Relaxed structures from a DFT study of cyclo[C(CH2CH3)(O)CCCHCHCH] adsorbed on Mo(321)

They can include metastable forms and reference structures, such as a clean host or a free molecule. Learned potentials proposed many of the starting structures, and made any amorphous part.

A slab (C8H8Mo66O), relaxed in rev-vdW-DF2 with the first 30 atoms held:
83
Lattice="9.9571 0 0 -1.9914 11.1768 0 0 0 27.5" pbc="T T F"
Mo 0 0 6
Mo 7.966 1.863 6
Mo 5.974 3.726 6
Mo 3.983 5.588 6
Mo 1.991 7.451 6
Mo 0 9.314 6
Mo 2.987 0.532 6.841
Mo 0.996 2.395 6.841
Mo 8.961 4.258 6.841
Mo 6.97 6.121 6.841
Mo 4.978 7.983 6.841
Mo 2.987 9.846 6.841
Mo 5.974 1.065 7.683
Mo 3.983 2.927 7.683
Mo 1.991 4.79 7.683
Mo 0 6.653 7.683
Mo 7.966 8.516 7.683
Mo 5.974 10.379 7.683
Mo 8.961 1.597 8.525
Mo 6.97 3.46 8.525
Mo 4.978 5.322 8.525
Mo 2.987 7.185 8.525
Mo 0.996 9.048 8.525
Mo -0.996 10.911 8.525
Mo 3.983 0.266 9.366
Mo 1.991 2.129 9.366
Mo 0 3.992 9.366
Mo 7.966 5.854 9.366
Mo 5.974 7.717 9.366
Mo 3.983 9.58 9.366
Mo 7 0.793 10.222
Mo 5 2.662 10.206
Mo 3 4.523 10.216
Mo 1.011 6.381 10.198
Mo -0.984 8.254 10.236
Mo 6.991 10.102 10.211
Mo 0.045 1.287 11.081
Mo 8.014 3.17 11.066
Mo 6.01 5.028 11.059
Mo 4.008 6.9 11.052
Mo 2.034 8.768 11.08
Mo 0.045 10.617 11.088
Mo 5.021 0.003 11.89
Mo 3.022 1.831 11.915
Mo 1.025 3.718 11.898
Mo -0.969 5.579 11.92
Mo 6.953 7.437 11.867
Mo 4.997 9.313 11.884
Mo 7.969 0.517 12.749
Mo 0.044 7.959 12.745
Mo 5.994 2.387 12.759
Mo 3.99 4.244 12.756
Mo 1.994 6.118 12.772
Mo 7.913 9.792 12.851
Mo 0.993 1.118 13.518
Mo 8.955 2.974 13.475
Mo 6.914 4.787 13.471
Mo 4.958 6.672 13.461
Mo 3.045 8.537 13.479
Mo 0.949 10.373 13.58
Mo 3.989 1.589 14.23
Mo 1.974 3.465 14.216
Mo 3.934 10.932 14.204
Mo 0.025 5.378 14.287
Mo 7.764 7.118 14.275
Mo 6.018 9.074 14.437
C -0.518 8.977 14.64
C -0.961 10.374 14.738
C 7.928 10.726 15.64
O -0.667 6.718 15.705
H 9.674 0.6 15.833
C -0.8 8.161 15.945
H 1.999 8.73 16.134
C 7.623 8.339 16.214
C 7.179 9.732 16.302
H 1.687 7.116 16.818
H 7.269 7.689 17.025
C 1.547 8.193 16.987
C 0.073 8.55 17.145
H 6.45 10.035 17.06
H -0.052 9.634 17.303
H 2.11 8.477 17.889
H -0.351 8.041 18.027

A slab (C8H8Mo66O), relaxed in rev-vdW-DF2 with the first 30 atoms held:
83
Lattice="9.9571 0 0 -1.9914 11.1768 0 0 0 27.5" pbc="T T F"
Mo 0 0 6
Mo 7.966 1.863 6
Mo 5.974 3.726 6
Mo 3.983 5.588 6
Mo 1.991 7.451 6
Mo 0 9.314 6
Mo 2.987 0.532 6.841
Mo 0.996 2.395 6.841
Mo 8.961 4.258 6.841
Mo 6.97 6.121 6.841
Mo 4.978 7.983 6.841
Mo 2.987 9.846 6.841
Mo 5.974 1.065 7.683
Mo 3.983 2.927 7.683
Mo 1.991 4.79 7.683
Mo 0 6.653 7.683
Mo 7.966 8.516 7.683
Mo 5.974 10.379 7.683
Mo 8.961 1.597 8.525
Mo 6.97 3.46 8.525
Mo 4.978 5.322 8.525
Mo 2.987 7.185 8.525
Mo 0.996 9.048 8.525
Mo -0.996 10.911 8.525
Mo 3.983 0.266 9.366
Mo 1.991 2.129 9.366
Mo 0 3.992 9.366
Mo 7.966 5.854 9.366
Mo 5.974 7.717 9.366
Mo 3.983 9.58 9.366
Mo 6.985 0.792 10.198
Mo 4.99 2.665 10.234
Mo 3.007 4.513 10.21
Mo 1.025 6.381 10.223
Mo -0.973 8.25 10.207
Mo 6.983 10.111 10.216
Mo 0.025 1.312 11.052
Mo 8.008 3.181 11.08
Mo 6.019 5.028 11.087
Mo 4.027 6.875 11.079
Mo 2.041 8.758 11.066
Mo 0.036 10.616 11.06
Mo 2.97 1.848 11.866
Mo 1.016 3.725 11.886
Mo -0.953 5.591 11.891
Mo 7.005 7.418 11.916
Mo 5.01 9.307 11.898
Mo 3.015 11.167 11.921
Mo 6.02 2.372 12.741
Mo 1.995 6.106 12.749
Mo 7.971 0.531 12.774
Mo 3.93 4.204 12.847
Mo 0.021 7.974 12.76
Mo 7.974 9.831 12.755
Mo 0.972 1.085 13.464
Mo 9.017 2.949 13.479
Mo 4.981 6.706 13.514
Mo 2.983 8.56 13.474
Mo 0.941 10.376 13.47
Mo 6.923 4.779 13.586
Mo -0.053 5.337 14.206
Mo 7.972 7.176 14.231
Mo 5.961 9.056 14.217
Mo 3.778 1.533 14.274
Mo 4.013 10.967 14.285
Mo 2.03 3.486 14.439
C 5.436 3.397 14.623
C 4.994 4.795 14.733
O 5.316 1.135 15.692
C 3.934 5.132 15.654
H 3.677 6.18 15.846
C 5.181 2.579 15.931
C 3.654 2.743 16.225
C 3.202 4.131 16.319
H 7.159 2.801 16.671
H 3.298 2.082 17.024
C 6.14 2.989 17.052
H 2.465 4.425 17.074
H 6.047 4.08 17.187
H 5.97 1.167 18.231
C 5.906 2.256 18.368
H 4.918 2.491 18.791
H 6.664 2.551 19.108

A slab (C8H8Mo66O), relaxed in rev-vdW-DF2 with the first 30 atoms held:
83
Lattice="9.9571 0 0 -1.9914 11.1768 0 0 0 27.5" pbc="T T F"
Mo 0 0 6
Mo 7.966 1.863 6
Mo 5.974 3.726 6
Mo 3.983 5.588 6
Mo 1.991 7.451 6
Mo 0 9.314 6
Mo 2.987 0.532 6.841
Mo 0.996 2.395 6.841
Mo 8.961 4.258 6.841
Mo 6.97 6.121 6.841
Mo 4.978 7.983 6.841
Mo 2.987 9.846 6.841
Mo 5.974 1.065 7.683
Mo 3.983 2.927 7.683
Mo 1.991 4.79 7.683
Mo 0 6.653 7.683
Mo 7.966 8.516 7.683
Mo 5.974 10.379 7.683
Mo 8.961 1.597 8.525
Mo 6.97 3.46 8.525
Mo 4.978 5.322 8.525
Mo 2.987 7.185 8.525
Mo 0.996 9.048 8.525
Mo -0.996 10.911 8.525
Mo 3.983 0.266 9.366
Mo 1.991 2.129 9.366
Mo 0 3.992 9.366
Mo 7.966 5.854 9.366
Mo 5.974 7.717 9.366
Mo 3.983 9.58 9.366
Mo 6.985 0.788 10.198
Mo 4.988 2.657 10.207
Mo 3.008 4.525 10.225
Mo 1.019 6.388 10.214
Mo -0.984 8.247 10.209
Mo 6.983 10.117 10.216
Mo 0.028 1.325 11.066
Mo 8.004 3.187 11.08
Mo 6.019 5.029 11.087
Mo 4.021 6.888 11.082
Mo 2.028 8.749 11.07
Mo 0.028 10.615 11.055
Mo 2.984 1.862 11.861
Mo 1.036 3.737 11.879
Mo -0.944 5.586 11.899
Mo 7.001 7.449 11.903
Mo 4.994 9.304 11.923
Mo 2.998 11.139 11.872
Mo 5.951 2.305 12.688
Mo 7.988 0.482 12.754
Mo 4.034 4.224 12.838
Mo 2.027 6.088 12.79
Mo 0.024 7.958 12.756
Mo 7.977 9.835 12.762
Mo 1.002 1.103 13.432
Mo 8.914 2.946 13.53
Mo 4.94 6.751 13.509
Mo 2.949 8.564 13.507
Mo 0.982 10.365 13.482
Mo 6.919 4.933 13.599
Mo 0.009 5.301 14.213
Mo 7.93 7.197 14.242
Mo 5.944 9.024 14.244
Mo 3.831 1.478 14.256
Mo 1.964 3.475 14.341
Mo 3.978 10.991 14.346
C 6.929 3.018 14.588
C 5.533 3.415 14.621
C 7.48 1.917 15.363
H 8.562 1.866 15.595
O 3.37 2.914 15.76
C 4.829 2.949 15.922
C 6.618 1.1 16.14
C 5.203 1.426 16.124
H 5.093 5.784 16.248
H 7.038 0.447 16.91
H 4.611 0.986 16.935
H 3.547 5.248 16.954
C 4.638 5.228 17.086
C 5.169 3.8 17.152
H 6.267 3.795 17.258
H 4.753 3.277 18.031
H 4.883 5.77 18.011

A slab (C8H8Mo66O), relaxed in rev-vdW-DF2 with the first 30 atoms held:
83
Lattice="9.9571 0 0 -1.9914 11.1768 0 0 0 27.5" pbc="T T F"
Mo 0 0 6
Mo 7.966 1.863 6
Mo 5.974 3.726 6
Mo 3.983 5.588 6
Mo 1.991 7.451 6
Mo 0 9.314 6
Mo 2.987 0.532 6.841
Mo 0.996 2.395 6.841
Mo 8.961 4.258 6.841
Mo 6.97 6.121 6.841
Mo 4.978 7.983 6.841
Mo 2.987 9.846 6.841
Mo 5.974 1.065 7.683
Mo 3.983 2.927 7.683
Mo 1.991 4.79 7.683
Mo 0 6.653 7.683
Mo 7.966 8.516 7.683
Mo 5.974 10.379 7.683
Mo 8.961 1.597 8.525
Mo 6.97 3.46 8.525
Mo 4.978 5.322 8.525
Mo 2.987 7.185 8.525
Mo 0.996 9.048 8.525
Mo -0.996 10.911 8.525
Mo 3.983 0.266 9.366
Mo 1.991 2.129 9.366
Mo 0 3.992 9.366
Mo 7.966 5.854 9.366
Mo 5.974 7.717 9.366
Mo 3.983 9.58 9.366
Mo 6.984 0.793 10.198
Mo 4.989 2.665 10.236
Mo 3.008 4.512 10.21
Mo 1.026 6.38 10.223
Mo -0.972 8.25 10.206
Mo 6.983 10.111 10.215
Mo 0.025 1.311 11.052
Mo 8.007 3.181 11.081
Mo 6.019 5.028 11.087
Mo 4.028 6.875 11.077
Mo 2.041 8.758 11.066
Mo 0.036 10.616 11.059
Mo 2.97 1.848 11.867
Mo 1.016 3.723 11.887
Mo -0.954 5.59 11.891
Mo 7.005 7.418 11.915
Mo 5.011 9.307 11.896
Mo 3.014 11.168 11.921
Mo 6.02 2.372 12.746
Mo 1.995 6.106 12.747
Mo 7.969 0.532 12.773
Mo 0.022 7.974 12.759
Mo 7.975 9.832 12.755
Mo 3.929 4.203 12.853
Mo 0.968 1.079 13.464
Mo 9.017 2.947 13.479
Mo 4.989 6.711 13.511
Mo 2.984 8.561 13.471
Mo 0.94 10.377 13.47
Mo 6.924 4.777 13.586
Mo -0.056 5.337 14.206
Mo 7.975 7.176 14.231
Mo 5.964 9.057 14.217
Mo 3.774 1.535 14.281
Mo 4.013 10.963 14.281
Mo 2.03 3.482 14.442
C 5.458 3.404 14.645
C 4.985 4.793 14.724
C 3.888 5.125 15.603
O 5.305 1.127 15.679
H 3.604 6.17 15.768
C 5.199 2.579 15.946
C 3.679 2.748 16.251
C 3.189 4.124 16.306
H 7.189 2.589 16.675
H 6.5 5.011 16.913
H 3.336 2.094 17.062
C 6.195 2.852 17.083
H 2.447 4.421 17.055
C 6.228 4.259 17.669
H 5.964 2.115 17.871
H 5.263 4.544 18.109
H 6.987 4.303 18.465
